Relaxed structures: amorphous Al64Zr36 oxide

A learned potential made each cell by melting and quenching, and DFT then relaxed it at 0 K.

A cell of the glass, with its volume free (Al24O62Zr13), relaxed in r2SCAN+rVV10:
99
Lattice="10.4738 0 0 0 10.4738 0 0 0 10.4738" pbc="T T T"
O 0.592 3.052 0.007
O 5.279 3.398 0.183
Al 0.663 7.476 0.426
O 9.614 8.454 0.451
O 10.289 0.795 0.579
Al 9.306 5.388 0.628
O 8.603 3.838 0.667
Al 3.223 0.726 0.808
Zr 2.202 4.132 0.887
O 0.59 5.649 0.912
O 4.704 10.303 0.851
Al 9.561 2.426 0.979
O 6.694 8.949 1.133
O 6.546 5.403 1.153
O 7.927 1.551 1.344
Zr 8.473 10.045 1.311
O 3.763 5.597 1.355
Zr 6.71 3.256 1.505
O 3.107 2.318 1.613
O 2.067 10.292 1.794
O 8.92 6.263 2.107
O 1.295 7.702 2.053
Al 0.695 0.829 2.328
O 10.299 2.394 2.575
Al 7.315 6.051 2.735
Al 4.242 6.502 2.716
O 3.782 8.177 2.804
Al 2.23 8.922 2.836
Zr 5.566 9.4 2.817
O 5.482 2.552 2.944
O 5.921 7.158 2.89
O 10.028 10.135 2.936
O 1.777 4.434 3.001
Zr 0.298 6.236 3.244
O 7.616 9.633 3.247
Al 3.753 1.964 3.3
O 7.101 4.373 3.431
O 4.299 0.3 3.742
O 1.836 1.535 3.707
Al 0.7 3.264 3.804
O 9.856 4.564 4.135
Al 9.105 9.235 4.126
Al 5.476 3.83 4.224
O 4.599 5.61 4.248
O 9.965 7.705 4.191
O 3.791 3.267 4.502
O 1.97 9.207 4.581
O 2.013 6.28 4.717
O 7.543 6.575 4.657
Al 5.775 6.933 4.769
O 5.682 8.689 4.926
Al 2.035 0.458 5.086
Al 2.716 4.595 5.055
Zr 8.3 4.489 5.45
O 1.31 3.427 5.469
Al 2.141 7.753 5.664
O 6.238 4.034 5.825
O 0.478 0.745 5.898
O 8.731 9.431 5.859
O 3.246 0.693 6.301
O 6.348 0.904 6.34
Zr 4.961 10.006 6.312
O 9.124 2.94 6.397
O 5.857 6.643 6.547
Al 0.325 2.443 6.591
Zr 7.683 7.711 6.602
O 3.483 4.756 6.709
O 0.709 7.761 6.669
O 8.779 5.914 6.849
O 3.415 8.114 6.791
Al 5.218 5.049 6.874
Zr 10.472 9.661 7.216
O 6.51 9.179 7.606
Zr 7.649 0.599 7.849
O 1.052 4.773 7.824
O 1.454 2.259 7.963
Zr 0.041 6.347 7.994
Al 2.956 0.919 8.112
Al 2.601 3.844 8.059
O 9.083 8.264 8.075
O 1.768 9.851 8.053
O 3.921 2.482 8.212
O 9.778 0.801 8.358
O 4.239 10.056 8.449
O 5.671 4.659 8.503
Al 2.912 8.437 8.496
O 6.767 1.891 8.92
Al 5.4 2.946 8.977
O 1.427 7.538 9.313
Al 0.669 1.49 9.52
O 3.076 4.617 9.623
O 9.242 6.296 9.638
O 6.714 7.275 9.589
O 4.173 7.637 9.612
Al 8.379 7.954 9.698
O 7.751 9.836 9.661
O 2.348 0.963 9.836
Zr 5.678 9.127 9.763
Zr 5.133 5.761 10.174

A cell of the glass, with its volume free (Al24O62Zr13), relaxed in r2SCAN+rVV10:
99
Lattice="10.4514 0 0 0 10.4514 0 0 0 10.4514" pbc="T T T"
Al 0.46 4.035 0.059
O 6.296 0.428 0.513
Zr 1.847 1.245 0.522
O 6.544 3.095 0.499
O 9.232 3.983 0.521
O 6.716 6.209 0.468
O 2.759 9.829 0.522
O 4.322 4.648 0.614
Al 8.202 2.597 0.95
O 4.699 8.239 1.19
O 7.509 8.454 1.211
Zr 4.974 1.942 1.295
O 1.009 3.935 1.743
O 0.927 8.589 1.75
O 2.712 6.204 1.76
Al 6.147 7.364 1.813
O 10.346 6.097 1.899
O 0.534 1.005 1.961
O 3.058 2.053 2.03
Zr 9.529 7.886 1.999
O 8.313 1.259 2.188
Al 9.675 4.473 2.257
Zr 7.033 10.155 2.35
Al 4.208 4.828 2.406
Zr 2.847 8.446 2.463
O 8.127 3.772 2.691
O 5.421 6.044 2.734
O 5.144 0.437 2.758
O 5.285 3.323 2.881
Al 1.467 5.409 2.878
O 8.878 9.469 3.414
O 6.427 8.364 3.483
Zr 10.076 0.79 3.64
Al 2.606 2.658 3.588
O 2.896 4.41 3.572
O 8.628 6.9 3.673
O 2.658 10.006 3.722
O 10.41 4.634 3.901
O 3.599 7.522 4.118
Zr 6.948 3.34 4.227
O 1.244 6.739 4.263
Al 5.023 0.706 4.509
O 1.211 2.115 4.511
O 6.683 1.248 4.602
Al 9.975 6.272 4.676
Zr 5.418 6.7 4.677
Al 7.997 8.313 4.717
O 3.757 1.967 4.858
O 9.085 2.107 4.855
O 6.302 4.952 5.072
O 0.28 10.283 5.45
Al 2.497 7.108 5.634
Zr 2.349 10.423 5.655
Zr 0.029 3.469 5.841
O 9.502 7.845 5.787
O 4.818 10.038 5.839
O 6.743 7.603 5.896
O 7.854 9.797 5.916
Al 8.011 1.197 6.051
O 9.739 5.343 6.174
O 4.115 6.355 6.273
Al 3.396 2.827 6.429
O 7.368 2.808 6.445
O 2.455 8.71 6.365
O 2.021 3.881 6.652
Al 9.639 9.515 6.677
O 4.75 3.707 6.986
O 1.393 6.466 7.041
Al 10.051 6.831 7.238
Zr 5.971 8.968 7.173
O 3.104 1.305 7.295
O 9.101 0.613 7.485
O 10.102 2.892 7.599
Al 6.253 3.154 7.683
Al 4.986 5.63 7.709
Al 2.042 5.136 7.937
O 10.428 8.528 7.971
O 5.788 7.226 8.328
O 5.999 1.469 8.354
O 8.785 6.441 8.396
Al 4.262 0.947 8.569
O 6.252 4.614 8.682
O 3.588 5.396 8.728
O 7.296 9.387 8.737
O 4.509 9.662 8.724
Al 10.015 1.558 8.776
Al 7.192 0.576 9.426
O 0.644 0.162 9.474
Zr 7.664 7.441 9.524
O 1.348 5.226 9.621
O 0.826 2.516 9.788
O 2.696 7.572 9.846
Zr 0.88 8.686 9.795
O 8.56 1.576 9.891
O 3.793 1.739 10.048
Al 3.946 8.799 10.138
Al 6.009 4.678 10.421
Al 2.946 5.832 10.39
O 9.561 7.987 10.4

A cell of the glass, with its volume free (Al24O62Zr13), relaxed in r2SCAN+rVV10:
99
Lattice="10.4297 0 0 0 10.4297 0 0 0 10.4297" pbc="T T T"
Al 3.325 5.738 0.091
O 5.581 2.894 0.396
O 1.621 6.31 0.45
Zr 0.782 0.427 0.512
O 4.129 7.476 0.557
Al 6.717 1.584 0.832
O 1.548 2.398 0.754
O 6.633 7.042 1.071
Al 8.334 6.722 1.449
O 2.372 9.662 1.429
O 9.472 10.287 1.36
O 4.296 5.219 1.531
O 8.105 2.382 1.58
O 10.013 7.659 1.562
O 6.019 0.343 1.808
Al 4.769 3.527 1.816
Al 5.15 6.806 2.012
O 3.632 2.396 2.533
Al 1.81 2.671 2.51
O 8.513 5.323 2.499
Zr 0.99 6.175 2.52
O 0.529 1.303 2.643
Al 9.106 1.333 2.653
Al 9.376 9.062 2.68
O 1.443 4.35 2.793
Al 7.825 3.73 2.867
Al 3.012 9.008 2.904
O 6.055 3.553 3.037
O 4.7 8.398 2.951
O 8.053 7.835 3.082
O 2.515 7.29 3.241
Zr 6.409 9.709 3.427
O 8.313 10.403 3.507
O 5.41 6.115 3.721
O 8.912 2.721 3.815
O 0.245 9.272 3.957
O 2.742 10.343 4.004
Al 3.779 1.456 4.094
Al 8.453 6.297 4.141
O 10.257 6.612 4.087
Al 1.035 0.56 4.221
Al 3.904 6.843 4.305
O 2.058 2.193 4.366
O 5.321 0.603 4.556
O 7.688 4.785 4.752
Zr 5.693 4.325 5.041
O 3.479 5.308 5.174
O 6.322 8.656 5.227
Al 10.209 8.087 5.258
O 10.355 1.289 5.38
O 4.281 2.679 5.411
O 0.363 4.1 5.685
O 3.774 7.886 5.683
O 6.801 2.668 5.823
Zr 8.852 3.075 5.816
Zr 2.332 3.649 5.81
O 8.682 7.069 5.785
Al 5.515 1.459 6.281
O 1.02 7.489 6.334
Al 4.927 9.116 6.302
O 9.355 9.32 6.424
O 3.972 0.152 6.753
Al 10.044 0.427 6.814
Zr 7.574 8.433 6.862
O 5.189 4.774 7.006
Zr 0.138 5.64 7.088
O 6.417 10.329 7.065
O 8.758 4.734 7.238
Zr 3.759 6.394 7.198
O 1.158 10.136 7.333
O 8.873 1.622 7.372
O 2.144 2.357 7.439
O 2.144 5.074 7.43
O 5.491 7.754 7.467
Al 2.604 0.672 7.69
Al 1.095 8.414 7.928
O 5.378 2.025 8.094
O 2.796 7.96 8.349
O 10.403 7.13 8.496
Al 5.973 0.417 8.706
O 7.662 8.341 8.845
Zr 5.607 3.98 8.948
O 0.036 4.404 8.962
Al 8.613 1.875 9.089
Al 8.588 4.918 9.1
O 6.885 5.612 9.069
O 4.458 5.95 9.117
Zr 1.549 3.173 9.308
O 7.756 3.369 9.317
O 2.617 0.558 9.447
O 10.289 1.527 9.5
Zr 6.026 7.45 9.513
O 5.092 9.546 9.503
O 7.324 0.841 9.753
O 3.249 4.03 9.843
O 0.905 8.936 9.827
Zr 3.187 9.069 10.054
Al 0.127 7.235 10.253
O 9.088 6.096 10.392
